Relaxed structures from a DFT study of one H2O molecule in amorphous Ta2O5

They can include metastable forms, forms that only their symmetry keeps from distorting, and reference structures, such as a clean host or a free molecule. Many lattices were held, and may come from another functional. Learned potentials proposed many of the starting structures, and made any amorphous part.

A cell of the film with one added H2O (2 H, 76 O and 30 Ta atoms), relaxed in r2SCAN+rVV10:
108
Lattice="11.4141 -0.3485 -0.2164 -0.3485 11.3218 0.1298 -0.2164 0.1297 11.1286" pbc="T T T"
Ta 9.701 8.259 -0.079
O 9.553 10.388 -0.008
O 10.347 6.507 0.151
O 8.617 4.312 0.265
Ta 0.326 0.06 0.543
Ta 4.99 10.035 0.521
Ta 8.545 0.58 0.557
O 6.137 5.527 0.689
O 6.834 10.743 1.037
O -0.094 3.749 1.137
Ta 6.903 3.827 1.325
Ta 10.342 4.963 1.33
O 7.795 2.064 1.389
O 10.306 0.802 1.451
O 5.195 3.039 1.49
O 8.652 8.33 1.468
O 4.599 -0.097 1.817
O 5.071 8.597 1.811
O 1.5 1.687 1.936
Ta 3.359 2.576 1.892
O 2.752 4.292 2.136
O 0.557 10.454 2.226
O 0.58 5.932 2.277
Ta -0.061 2.556 2.732
O 9.875 3.549 2.797
O 9.261 5.962 2.799
O 2.187 7.956 2.847
Ta 2.388 6.039 2.936
O 7.223 4.332 3.043
O 4.281 6.351 3.044
O 10.854 8.011 2.982
Ta 9.01 7.989 3.366
O 3.781 1.831 3.546
Ta 5.302 7.942 3.543
Ta 1.102 9.301 3.647
Ta 4.597 0.013 3.747
O 7.103 7.512 3.721
O 10.59 1.008 3.891
O 8.857 9.838 3.997
O 2.57 10.438 4.016
O 5.353 9.807 4.061
O 0.836 3.378 4.195
Ta 8.856 4.556 4.201
O 6.272 1.057 4.29
O 2.047 5.724 4.743
O 8.437 2.858 4.926
O 10.559 4.85 5.11
O -0.047 10.077 5.074
O 4.191 7.88 5.209
Ta 9.797 10.962 5.202
O 9.535 7.521 5.267
O 7.872 5.444 5.58
O 1.343 8.115 5.614
H 1.205 1.339 5.739
Ta 7.042 1.89 5.713
O 4.22 0.071 5.816
Ta 0.783 4.369 5.889
O 8.7 0.569 6.079
O 5.667 3.126 6.131
O 2.489 3.254 6.242
Ta 2.942 6.976 6.223
O 0.518 0.916 6.28
O 4.139 5.423 6.288
Ta -0.264 8.769 6.689
O 9.881 9.796 6.806
Ta 8.624 6.603 6.864
Ta 4.083 3.693 7.024
O 7.38 7.903 7.129
H 0.8 0.992 7.214
O -0.076 3.46 7.244
O 1.536 5.68 7.21
O 6.52 0.702 7.256
O 10.393 6.991 7.528
Ta 4.399 11.235 7.647
O 7.987 2.659 7.738
O 5.197 9.528 7.848
O 3.144 7.386 8.041
Ta 8.53 0.713 8.109
O 4.24 1.843 8.12
O 0.826 9.339 8.088
O 10.321 1.001 8.271
O 8.2 5.355 8.324
O 1.683 1.882 8.617
O 3.879 4.579 8.744
O 7.681 10.316 8.726
O 2.757 10.76 8.653
Ta 6.613 8.676 8.826
Ta 0.113 2.917 9.141
O 5.858 6.82 9.104
Ta 2.147 6.051 9.206
Ta 8.141 3.784 9.31
O 9.972 3.562 9.494
O 1.137 4.505 9.6
Ta 3.139 1.229 9.68
O 8.37 8.039 9.665
Ta 1.628 9.453 9.847
O 1.242 7.511 9.928
O 8.132 1.49 9.959
O 6.27 3.86 9.986
Ta 5.137 5.494 10.124
O 4.816 0.281 10.192
O 5.898 9.106 10.481
O 0.064 1.794 10.68
O 3.393 6.061 10.673
O 1.518 11.297 10.775
O 3.194 9.253 10.862
O -0.118 9.583 10.861
O 3.061 2.423 11.081

A cell of the film with one added H2O (2 H, 76 O and 30 Ta atoms), relaxed in r2SCAN+rVV10:
108
Lattice="11.4141 -0.3485 -0.2164 -0.3485 11.3218 0.1298 -0.2164 0.1297 11.1286" pbc="T T T"
Ta 9.74 8.236 -0.078
O 9.596 10.352 0.013
O 8.619 4.295 0.234
O 10.412 6.485 0.161
H 3.152 6.497 0.406
Ta 8.581 0.546 0.544
Ta 0.367 0.053 0.561
O 6.095 5.468 0.607
Ta 5.034 10.026 0.553
O 6.879 10.691 1.035
O -0.048 3.754 1.149
O 2.65 7.033 1.14
H 2.997 7.946 1.072
O 7.791 2.029 1.34
Ta 6.913 3.802 1.294
Ta 10.375 4.943 1.339
O 8.671 8.27 1.448
O 10.302 0.772 1.502
O 5.204 3.029 1.472
O 4.62 -0.102 1.818
O 1.5 1.7 1.904
Ta 3.352 2.632 1.881
O 4.971 8.577 1.867
O 2.774 4.362 2.124
O 0.574 10.466 2.261
O 0.49 5.927 2.465
Ta -0.061 2.535 2.744
O 9.851 3.514 2.773
O 9.243 5.965 2.803
Ta 2.373 6.107 2.922
O 7.232 4.315 3.006
O 10.852 8.108 3.083
O 4.275 6.345 3.289
Ta 9.004 7.904 3.342
O 2.208 8.029 3.294
O 3.803 1.898 3.522
Ta 5.273 7.969 3.625
Ta 4.602 0.069 3.742
O 7.08 7.554 3.742
Ta 1.082 9.426 3.798
O 8.756 9.854 3.841
O 10.659 1.043 4.029
O 0.874 3.442 4.1
O 5.338 9.856 4.068
O 2.529 10.606 4.051
Ta 8.849 4.518 4.203
O 6.279 1.101 4.257
O 1.977 5.781 4.794
O 8.43 2.846 4.946
O 10.532 4.821 5.104
Ta 9.606 10.911 5.087
O -0.07 10.283 5.199
O 9.51 7.583 5.277
O 4.257 7.986 5.354
O 7.864 5.478 5.527
Ta 7.023 1.885 5.72
O 4.277 0.077 5.815
Ta 0.802 4.347 5.822
O 1.289 8.256 5.759
O 8.613 0.544 6.036
O 5.683 3.148 6.121
O 2.482 3.248 6.167
O 4.108 5.423 6.242
Ta 2.922 7.011 6.159
Ta 8.622 6.608 6.843
Ta -0.331 8.877 6.762
O 9.737 9.872 6.764
Ta 4.065 3.694 6.949
O -0.051 3.356 7.143
O 7.386 7.899 7.145
O 1.484 5.659 7.193
O 6.529 0.691 7.273
O 10.372 7.053 7.544
O 8.024 2.62 7.722
Ta 4.41 11.223 7.653
O 5.218 9.518 7.895
O 3.147 7.344 7.978
Ta 8.534 0.662 8.085
O 4.267 1.807 8.118
O 10.337 0.941 8.166
O 0.659 9.533 8.183
O 8.253 5.324 8.281
O 1.768 1.921 8.652
O 3.857 4.526 8.672
O 2.784 10.717 8.676
O 7.669 10.296 8.785
Ta 6.615 8.648 8.859
Ta 0.127 2.81 9.03
O 5.906 6.76 9.04
Ta 2.091 5.983 9.076
Ta 8.215 3.756 9.282
O 10.026 3.522 9.463
O 1.103 4.461 9.534
Ta 3.186 1.218 9.698
O 8.401 8.02 9.674
O 1.281 7.511 9.81
Ta 1.631 9.457 9.847
O 8.201 1.448 9.938
O 6.303 3.788 9.899
Ta 5.194 5.394 10.004
O 4.862 0.243 10.212
O 3.424 5.951 10.517
O 5.884 9 10.529
O 0.007 1.737 10.629
O 1.544 11.307 10.788
O 3.192 9.263 10.917
O -0.057 9.551 10.927
O 3.099 2.431 11.079

A cell of the film with one added H2O (2 H, 76 O and 30 Ta atoms), relaxed in r2SCAN+rVV10:
108
Lattice="11.4141 -0.3485 -0.2164 -0.3485 11.3218 0.1298 -0.2164 0.1297 11.1286" pbc="T T T"
O 3.297 2.236 0.032
O 9.559 10.338 -0.002
O 10.383 6.409 0.064
O 8.62 4.288 0.266
Ta 4.997 10.065 0.539
Ta 0.306 0.021 0.551
Ta 8.558 0.551 0.576
O 6.138 5.515 0.696
O 6.835 10.73 1.081
O -0.081 3.654 1.207
Ta 6.891 3.804 1.334
Ta 10.355 4.871 1.292
O 8.661 8.167 1.332
O 7.801 2.045 1.393
O 10.302 0.745 1.502
O 5.187 3.039 1.529
O 4.603 -0.117 1.843
O 5.023 8.577 1.789
Ta 3.336 2.573 1.947
O 1.501 1.684 2.049
O 2.742 4.286 2.186
O 0.588 5.923 2.213
O 0.566 10.448 2.239
O 9.293 5.92 2.74
Ta -0.097 2.467 2.847
O 9.871 3.511 2.817
Ta 2.344 6.053 2.944
O 2.183 7.975 2.897
O 7.229 4.349 3.029
O 4.263 6.309 3.012
O 10.894 7.955 2.989
Ta 9.027 7.928 3.236
Ta 5.272 7.883 3.487
O 8.933 9.855 3.461
O 3.836 1.824 3.589
O 7.09 7.515 3.648
Ta 1.081 9.323 3.692
Ta 4.595 0.016 3.783
O 5.382 9.782 4.035
O 2.576 10.444 4.044
O 10.538 0.951 4.054
O 0.806 3.385 4.231
Ta 8.872 4.567 4.192
O 6.308 1.009 4.354
O 1.997 5.759 4.753
H 6.7 9.911 4.845
O 8.385 2.914 4.921
Ta 9.436 10.785 5.049
O 10.54 4.868 5.148
O -0.161 10.191 5.055
O 9.441 7.667 5.22
O 4.173 7.868 5.176
O 7.867 5.512 5.53
O 7.465 9.953 5.496
O 1.307 8.214 5.62
O 4.281 0.011 5.839
Ta 7.05 1.912 5.761
Ta 0.771 4.344 5.922
O 8.773 0.772 6.13
H 7.409 9.176 6.107
O 5.661 3.145 6.159
O 2.499 3.296 6.245
Ta 2.931 6.977 6.222
O 4.125 5.445 6.322
Ta -0.277 8.892 6.679
Ta 8.627 6.631 6.829
O 9.832 9.922 6.764
Ta 4.075 3.695 7.058
O 7.347 7.913 7.107
O -0.081 3.388 7.239
O 1.519 5.69 7.217
O 6.545 0.709 7.298
O 10.403 7.06 7.443
Ta 4.436 11.243 7.683
O 7.995 2.673 7.773
O 5.221 9.53 7.905
O 3.118 7.418 8.028
Ta 8.584 0.712 8.112
O 4.268 1.843 8.138
O 0.773 9.442 8.097
O 10.379 0.97 8.323
O 8.246 5.375 8.286
O 1.785 2.042 8.696
O 7.713 10.308 8.703
O 2.773 10.781 8.672
O 3.857 4.591 8.769
Ta 6.634 8.68 8.887
O 5.875 6.825 9.119
Ta 0.117 2.874 9.153
Ta 2.128 6.045 9.21
Ta 8.164 3.814 9.308
O 9.989 3.566 9.515
O 1.091 4.541 9.612
O 8.439 8.002 9.557
Ta 3.151 1.227 9.709
Ta 1.654 9.462 9.838
O 1.236 7.536 9.899
O 8.169 1.461 9.977
O 6.279 3.885 9.962
Ta 5.131 5.505 10.137
O 4.865 0.285 10.198
O 5.959 9.105 10.537
O 0.08 1.78 10.726
O 3.386 6.085 10.675
O 3.227 9.266 10.84
O 1.513 11.291 10.772
O -0.086 9.556 10.879
Ta 9.548 8.292 10.967

A cell of the film with one added H2O (2 H, 76 O and 30 Ta atoms), relaxed in r2SCAN+rVV10:
108
Lattice="11.4141 -0.3485 -0.2164 -0.3485 11.3218 0.1298 -0.2164 0.1297 11.1286" pbc="T T T"
Ta 9.69 8.186 -0.066
O 9.52 10.332 0.024
O 10.401 6.472 0.182
O 8.716 4.283 0.272
Ta 5.006 9.977 0.536
Ta 8.534 0.595 0.594
O 6.507 5.77 0.579
Ta -0.06 11.294 0.576
O 5.104 3.695 0.855
O 6.86 10.723 1.056
O 0.023 3.777 1.198
Ta 7.003 3.93 1.209
O 7.618 2.071 1.312
Ta 10.426 4.95 1.38
O 8.553 8.236 1.418
O 10.308 0.857 1.48
Ta 3.441 2.877 1.605
O 5.119 8.527 1.814
O 4.256 11.059 1.942
O 2.75 4.553 2.038
O 1.723 1.981 2.159
O 0.597 10.664 2.211
O 0.519 6 2.465
Ta 0.018 2.554 2.789
O 9.915 3.539 2.823
O 9.25 5.977 2.82
O 2.128 8.056 2.796
O 4.405 2.036 2.903
O 10.809 8.205 2.869
O 7.213 4.307 2.984
Ta 2.389 6.16 3.011
O 4.26 6.466 3.193
Ta 8.978 7.931 3.293
Ta 5.3 8.081 3.616
Ta 1.081 9.414 3.626
Ta 4.558 0.167 3.719
O 7.091 7.616 3.796
O 8.753 9.881 3.829
O 2.572 10.498 3.942
O 10.74 1.022 4.037
O 5.347 9.949 3.983
Ta 8.815 4.513 4.19
O 0.858 3.479 4.265
O 6.187 1.099 4.492
H 2.568 2.218 4.521
O 2.042 5.809 4.823
O 3.136 1.514 4.884
O 8.415 2.838 4.933
O -0.045 10.256 5.072
Ta 9.628 10.912 5.081
O 10.463 4.893 5.193
O 9.573 7.612 5.198
O 4.165 8.008 5.292
O 7.825 5.507 5.472
H 2.634 1.071 5.585
O 1.327 8.24 5.568
Ta 7.04 1.942 5.854
Ta 0.729 4.448 5.953
O 4.017 11.014 5.958
O 8.663 0.551 6.079
O 5.726 3.235 6.27
Ta 2.948 7.032 6.277
O 2.449 3.443 6.4
O 4.138 5.505 6.397
Ta -0.244 8.855 6.659
O 9.881 9.898 6.738
Ta 8.689 6.605 6.759
Ta 4.093 3.746 7.129
O 7.453 7.87 7.124
O -0.105 3.401 7.228
O 1.462 5.782 7.26
O 6.547 0.673 7.35
O 10.432 7.058 7.455
O 8.072 2.601 7.727
Ta 4.487 11.081 7.665
O 5.268 9.395 7.897
O 4.214 1.759 8.033
Ta 8.575 0.584 8.131
O 3.08 7.451 8.11
O 0.786 9.374 8.108
O 8.367 5.318 8.208
O 10.369 0.908 8.311
O 1.704 1.814 8.575
O 2.805 10.648 8.632
O 7.75 10.196 8.715
O 3.887 4.552 8.838
Ta 6.649 8.522 8.884
Ta 0.163 2.816 9.104
O 5.827 6.727 9.061
Ta 8.241 3.781 9.227
Ta 2.15 6.025 9.247
O 10.037 3.466 9.537
Ta 3.157 1.107 9.58
O 1.175 4.439 9.571
O 8.424 7.904 9.65
Ta 1.65 9.36 9.843
O 6.414 3.931 9.91
O 8.171 1.391 9.952
O 1.189 7.446 9.978
O 4.85 0.21 10.159
Ta 5.181 5.481 10.268
O 5.98 9.031 10.523
O 3.422 6.109 10.701
O 1.486 11.201 10.691
O 0.157 1.781 10.752
O 3.218 9.191 10.858
O -0.133 9.507 10.877
O 3.025 2.337 10.973

A cell of the film with one added H2O (2 H, 76 O and 30 Ta atoms), relaxed in r2SCAN+rVV10:
108
Lattice="11.4141 -0.3485 -0.2164 -0.3485 11.3218 0.1298 -0.2164 0.1297 11.1286" pbc="T T T"
Ta 9.715 8.202 -0.052
O 3.366 2.156 0.089
O 9.575 10.322 0.079
O 10.364 6.449 0.186
O 8.591 4.247 0.262
Ta 5.019 9.924 0.525
Ta 0.348 0.026 0.619
Ta 8.56 0.523 0.564
O 6.147 5.49 0.704
O 11.258 3.327 0.943
O 6.876 10.665 1.003
Ta 6.901 3.775 1.336
O 7.743 1.997 1.383
Ta 10.348 4.911 1.374
O 8.606 8.22 1.458
O 10.281 0.725 1.568
O 5.147 3.091 1.587
O 2.543 4.419 1.681
O 5.126 8.499 1.828
O 1.435 1.693 1.895
Ta 3.294 2.7 1.922
O 4.359 11.041 1.969
O 0.618 10.418 2.296
O 0.475 5.849 2.455
Ta -0.085 2.502 2.78
O 9.837 3.474 2.836
O 9.208 5.902 2.834
O 2.075 7.792 2.83
Ta 2.385 5.877 2.96
O 10.809 8 3.009
O 7.194 4.269 3.068
O 4.232 6.362 3.062
Ta 8.969 7.87 3.344
O 3.598 1.571 3.407
Ta 5.305 7.928 3.592
Ta 4.583 -0.07 3.749
Ta 1.111 9.191 3.684
O 3.704 4.005 3.807
O 7.081 7.424 3.784
O 8.754 9.809 3.852
H 4.595 4.362 3.977
O 2.664 10.193 4.048
O 10.706 1.02 4.105
O 0.934 3.449 4.096
O 5.433 9.762 4.1
Ta 8.832 4.475 4.239
O 6.18 1.081 4.302
H 3.367 3.524 4.606
O 1.989 5.738 4.82
O 8.384 2.801 4.971
O -0.065 10.153 5.088
Ta 9.645 10.849 5.096
O 10.533 4.761 5.158
O 4.164 7.837 5.246
O 9.515 7.542 5.276
O 7.872 5.424 5.586
O 1.295 8.127 5.639
O 4.226 -0.01 5.835
Ta 6.98 1.839 5.752
Ta 0.794 4.318 5.875
O 8.608 0.494 6.045
O 5.636 3.123 6.193
O 2.578 3.233 6.155
Ta 2.931 6.905 6.254
O 4.139 5.38 6.394
Ta -0.272 8.807 6.702
O 9.855 9.858 6.77
Ta 8.64 6.575 6.875
O 7.398 7.874 7.137
O 0.01 3.281 7.182
Ta 4.07 3.617 7.154
O 1.515 5.587 7.242
O 6.495 0.646 7.279
O 10.404 7.003 7.519
Ta 4.381 11.163 7.676
O 7.965 2.599 7.751
O 5.195 9.468 7.898
Ta 8.533 0.663 8.093
O 3.056 7.363 8.067
O 0.767 9.359 8.136
O 10.331 0.945 8.197
O 4.269 1.777 8.158
O 8.229 5.31 8.322
O 2.737 10.726 8.695
O 1.825 2.015 8.765
O 3.824 4.523 8.839
Ta 6.637 8.624 8.844
O 7.68 10.278 8.756
Ta 0.119 2.82 9.107
O 5.881 6.754 9.076
Ta 8.15 3.743 9.325
Ta 2.099 6 9.251
O 9.979 3.5 9.454
O 1.067 4.479 9.624
O 8.427 8 9.654
Ta 3.186 1.142 9.766
Ta 1.612 9.399 9.884
O 8.178 1.429 9.96
O 6.251 3.83 9.975
O 1.192 7.479 9.958
Ta 5.134 5.481 10.146
O 4.881 0.191 10.182
O 5.947 8.963 10.523
O -0.019 1.684 10.649
O 3.403 6.111 10.659
O 1.53 11.258 10.824
O 3.199 9.193 10.872
O -0.098 9.543 10.941

A cell of the film with one added H2O (2 H, 76 O and 30 Ta atoms), relaxed in r2SCAN+rVV10:
108
Lattice="10.9757 0.3254 0.1783 0.3258 10.6961 0.3065 0.1779 0.3026 11.4036" pbc="T T T"
Ta 8.614 6.392 0.314
O 10.577 2.372 0.371
O 1.088 4.453 0.421
O 1.645 10.531 0.398
O 7.188 2.207 0.549
Ta 4.278 6.016 0.771
O 10.351 6.863 1.119
H 10.262 9.428 1.179
O 6.64 10.237 1.349
O 3.356 4.572 1.407
O 2.287 7.108 1.419
O 7.575 7.621 1.445
Ta 0.382 0.63 1.567
O 9.25 0.932 1.662
O 4.698 1.609 1.697
O 7.956 5.117 1.743
O 1.578 2.054 1.809
Ta 6.019 8.6 1.922
O 10.859 9.474 1.955
O 4.101 9.013 2.085
Ta 1.748 3.872 2.236
O 5.132 6.527 2.502
H 10.336 9.195 2.738
Ta 2.458 8.444 2.854
O 11.008 4.868 2.975
O 1.863 10.181 3.043
O 3.328 3.119 3.388
O 6.782 1.146 3.452
Ta 8.638 1.09 3.508
Ta 5.066 2.077 3.504
O 6.094 3.671 3.459
Ta 7.807 4.64 3.495
O 10.714 1.309 3.62
O 8.719 3.044 3.587
O 0.774 7.476 3.612
O 2.105 5.147 3.799
O 6.14 8.651 3.859
O 9.107 9.858 4.218
O 9.189 5.943 4.271
O 3.379 7.744 4.31
Ta 11.21 6.171 4.427
Ta 4.954 6.617 4.57
O 1.222 2.709 4.678
O 6.821 5.94 4.727
O 5.025 10.952 4.939
Ta 2.735 3.792 5.213
O 4.351 2.497 5.348
Ta 0.264 1.118 5.361
O 9.115 1.09 5.445
O 4.115 5.201 5.398
Ta 6.078 9.375 5.689
O 2.065 0.59 5.918
O 0.988 5.082 5.945
O 7.913 8.314 6.026
O 8.487 4.341 6.131
O 10.279 7.195 6.059
O 5.298 7.668 6.078
Ta 9.363 9.829 6.149
O 11.208 10.147 6.143
Ta 8.383 6.347 6.165
Ta 3.828 0.917 6.444
O 7.341 10.642 6.457
O 10.616 2.539 6.903
O 2.85 3.095 7.063
O 4.832 9.867 7.129
O 6.938 6.246 7.44
O 8.154 2.114 7.59
Ta 0.324 6.089 7.602
O 2.296 6.547 7.568
O 5.33 1.657 7.696
Ta 9.282 3.681 7.793
O 9.378 5.83 7.841
Ta 6.983 0.774 8.052
O 9.1 10.211 8.158
O 10.891 8.23 8.258
O 3.13 0.937 8.377
O 11.151 4.485 8.498
O 4.695 4.618 8.47
Ta 3.458 2.85 8.928
O 7.63 4.133 8.93
Ta 3.423 6.029 8.915
O 0.682 10.591 8.898
O 4.983 7.195 8.98
O 6.665 9.645 9.015
Ta 6.479 5.527 9.115
O 2.483 4.399 9.546
O 9.754 2.837 9.633
O 3.259 9.266 9.553
Ta 10.267 9.473 9.57
O 0.705 6.082 9.689
O 1.779 2.187 9.84
O 7.222 1.21 9.935
Ta 5.131 9.07 9.868
Ta 2.157 10.799 9.93
O 4.705 2.592 10.339
Ta 0.362 3.865 10.278
O 7.53 6.536 10.3
O 9.288 8.236 10.533
O 0.885 8.636 10.598
O 3.105 6.682 10.694
O 5.068 10.701 10.874
O 9.751 5.106 10.979
O 5.436 5.36 10.977
O 9.792 10.837 10.99
Ta 8.979 1.879 11.124
Ta 1.147 6.959 11.373
Ta 5.777 1.45 11.459
O 5.399 8.111 11.538

A cell of the film with one added H2O (2 H, 76 O and 30 Ta atoms), relaxed in r2SCAN+rVV10:
108
Lattice="10.9757 0.3254 0.1783 0.3258 10.6961 0.3065 0.1779 0.3026 11.4036" pbc="T T T"
O 1.12 4.546 0.406
O 1.454 10.571 0.374
O 10.497 2.487 0.455
O 7.217 2.142 0.621
Ta 4.532 5.988 0.767
O 10.385 6.969 1.044
O 6.63 10.232 1.344
O 2.065 7.535 1.384
O 7.678 7.701 1.373
Ta 0.423 0.76 1.597
O 3.336 4.895 1.63
O 8.035 5.119 1.616
O 9.365 0.734 1.654
O 4.708 1.61 1.71
O 1.664 2.14 1.721
Ta 6.101 8.581 1.987
Ta 1.775 3.962 2.228
O 4.172 9.002 2.327
O 5.501 6.473 2.443
O 11.009 4.88 2.922
O 1.646 10.124 2.925
Ta 2.487 8.436 3.009
O 3.309 3.1 3.393
O 6.063 3.711 3.406
Ta 7.825 4.636 3.364
Ta 8.671 1.033 3.501
O 6.802 1.177 3.486
Ta 5.081 2.076 3.502
O 8.676 3.026 3.491
O 10.696 1.436 3.646
O 0.744 7.427 3.586
O 2.028 5.054 3.908
O 3.43 7.016 3.852
O 6.36 8.722 3.866
O 9.187 5.875 4.258
O 9.043 9.831 4.256
Ta 11.169 6.155 4.426
Ta 5.028 6.367 4.536
O 6.911 5.842 4.739
O 1.168 2.707 4.753
O 5.024 10.885 4.947
O 2.459 8.878 5.14
Ta 2.73 3.726 5.243
O 4.304 2.399 5.341
O 9.105 1.064 5.445
Ta 0.202 1.173 5.428
O 4.199 5.012 5.462
H 1.588 9.232 5.527
H 2.803 8.188 5.734
Ta 6.058 9.343 5.681
O 5.126 7.639 5.89
O 2.013 0.622 5.985
O 0.895 5.103 5.991
O 10.223 7.255 6.007
O 7.866 8.274 6.087
Ta 9.341 9.744 6.143
O 11.213 10.146 6.082
O 8.54 4.332 6.202
Ta 8.383 6.307 6.164
Ta 3.808 0.843 6.478
O 7.321 10.607 6.457
O 10.582 2.557 7
O 2.836 3.081 7.102
O 4.789 9.784 7.144
O 6.881 6.213 7.413
O 2.378 6.552 7.432
O 8.134 2.155 7.637
Ta 0.345 6.147 7.591
O 5.316 1.612 7.667
Ta 9.283 3.742 7.887
O 9.387 5.902 7.868
Ta 6.997 0.786 8.039
O 10.906 8.315 8.132
O 9.078 10.244 8.11
O 3.124 0.899 8.419
O 11.151 4.56 8.576
O 4.584 4.656 8.577
O 0.691 10.637 8.786
Ta 3.42 2.829 8.955
O 7.609 4.177 8.953
Ta 3.241 6.067 9.003
O 6.634 9.659 9.048
Ta 6.402 5.541 9.1
O 4.908 7.156 9.067
O 1.105 6.316 9.533
Ta 10.276 9.529 9.508
O 2.434 4.347 9.623
O 3.239 9.228 9.555
O 9.734 2.868 9.701
O 7.16 1.239 9.944
O 1.732 2.146 9.852
Ta 5.11 9.062 9.891
Ta 2.095 10.747 9.928
Ta 0.403 3.842 10.334
O 7.454 6.578 10.291
O 4.671 2.55 10.353
O 9.337 8.196 10.364
O 0.888 8.778 10.522
O 9.888 5.28 10.853
O 3.193 6.668 10.879
O 5.013 10.669 10.927
O 9.723 10.861 10.854
O 5.557 5.15 11.078
Ta 8.981 1.854 11.165
Ta 1.2 7.116 11.375
Ta 5.771 1.413 11.455
Ta 8.819 6.773 11.629
O 5.399 8.125 11.596

A cell of the film with one added H2O (2 H, 76 O and 30 Ta atoms), relaxed in r2SCAN+rVV10:
108
Lattice="10.9757 0.3254 0.1783 0.3258 10.6961 0.3065 0.1779 0.3026 11.4036" pbc="T T T"
O 1.124 4.562 0.358
O 1.464 10.512 0.442
O 10.514 2.488 0.461
O 7.206 2.143 0.647
Ta 4.482 5.963 0.722
O 10.444 6.979 1.031
O 2.189 7.296 1.349
O 6.683 10.217 1.412
O 3.393 4.707 1.508
O 7.614 7.6 1.499
Ta 0.409 0.77 1.613
O 8.041 5.086 1.632
O 9.361 0.773 1.684
O 4.682 1.561 1.742
O 1.636 2.156 1.76
Ta 6.061 8.574 1.973
O 4.127 9.045 2.13
Ta 1.79 3.986 2.222
O 5.196 6.555 2.502
Ta 2.474 8.459 2.846
O 11.009 4.939 2.878
O 1.681 10.127 2.998
O 3.285 3.141 3.423
O 6.061 3.695 3.364
Ta 7.787 4.63 3.386
Ta 8.65 1.046 3.534
O 6.784 1.186 3.526
Ta 5.057 2.088 3.514
O 8.674 3.034 3.529
O 0.768 7.542 3.522
O 10.714 1.424 3.663
O 2.047 5.167 3.856
O 6.122 8.631 3.909
O 9.152 5.9 4.229
Ta 11.123 6.247 4.321
O 3.342 7.702 4.333
O 8.987 9.836 4.276
Ta 4.996 6.607 4.553
O 6.835 5.916 4.696
O 1.24 2.69 4.807
O 4.982 10.934 4.98
Ta 2.725 3.803 5.268
O 4.199 5.127 5.272
Ta 0.222 1.121 5.427
O 4.314 2.478 5.353
O 9.12 1.052 5.453
O 0.663 5.102 5.831
Ta 6.014 9.366 5.751
O 2.017 0.517 5.947
O 10.12 7.442 5.903
H 2.346 7.662 5.921
Ta 8.382 6.349 6.132
O 5.241 7.625 6.101
O 7.788 8.303 6.103
O 11.179 10.115 6.142
O 8.502 4.349 6.169
Ta 9.294 9.714 6.163
H 1.099 8.685 6.282
Ta 3.773 0.907 6.469
O 1.605 7.825 6.542
O 7.298 10.642 6.473
O 10.602 2.528 6.987
O 2.86 2.973 7.098
O 4.767 9.835 7.175
O 2.482 5.75 7.302
O 6.958 6.21 7.441
Ta 0.452 6.245 7.464
O 8.122 2.197 7.628
O 5.271 1.647 7.733
O 9.503 5.909 7.733
Ta 9.335 3.777 7.818
Ta 6.991 0.834 8.05
O 9.052 10.29 8.141
O 10.648 8.242 8.246
O 3.098 0.827 8.44
O 4.694 4.527 8.631
O 11.197 4.577 8.553
O 0.682 10.573 8.799
Ta 3.337 5.904 8.931
Ta 3.451 2.727 8.982
O 7.727 4.213 8.965
O 4.936 7.113 9.012
O 6.639 9.667 9.017
Ta 6.484 5.54 9.129
O 1.298 6.426 9.358
O 3.248 9.195 9.641
Ta 10.208 9.538 9.56
O 9.778 2.899 9.689
O 2.479 4.255 9.662
O 1.726 2.075 9.873
Ta 5.139 9.027 9.866
O 7.173 1.256 9.956
Ta 2.069 10.688 9.962
Ta 0.421 3.803 10.273
O 7.542 6.579 10.292
O 4.649 2.496 10.429
O 0.856 8.739 10.546
O 9.218 8.35 10.567
O 9.96 5.347 10.825
O 3.236 6.586 10.807
O 5.1 10.618 10.937
O 9.765 10.936 10.899
O 5.642 5.18 11.088
Ta 8.985 1.911 11.17
Ta 1.248 7.037 11.296
Ta 5.787 1.379 11.497
O 5.462 8.081 11.561
Ta 8.862 6.775 11.679
